Relaxed crystal structures

Ba2WO5 (Pnma), relaxed in r2SCAN:
{"group": "Pnma", "cell": {"a": 7.422, "b": 5.736, "c": 11.533}, "sites": [["Ba", "4c", 0.0218, 0.25, 0.2144], ["Ba", "4c", 0.3229, 0.25, 0.9157], ["W", "4c", 0.322, 0.25, 0.5657], ["O", "4a", 0, 0, 0], ["O", "4c", 0.225, 0.25, 0.4092], ["O", "4c", 0.4734, 0.25, 0.6947], ["O", "8d", 0.1768, 0.0104, 0.6143]]}

Ca3WO6 (P21/c), relaxed in r2SCAN:
{"group": "P2_1/n", "cell": {"a": 5.527, "b": 5.814, "c": 7.991, "beta": 90.29}, "sites": [["W", "2a", 0, 0, 0], ["Ca", "2d", 0, 0, 0.5], ["Ca", "4e", 0.5166, 0.9414, 0.2431], ["O", "4e", 0.1158, 0.0546, 0.2247], ["O", "4e", 0.7162, 0.1754, 0.0504], ["O", "4e", 0.1671, 0.2749, 0.9279]]}
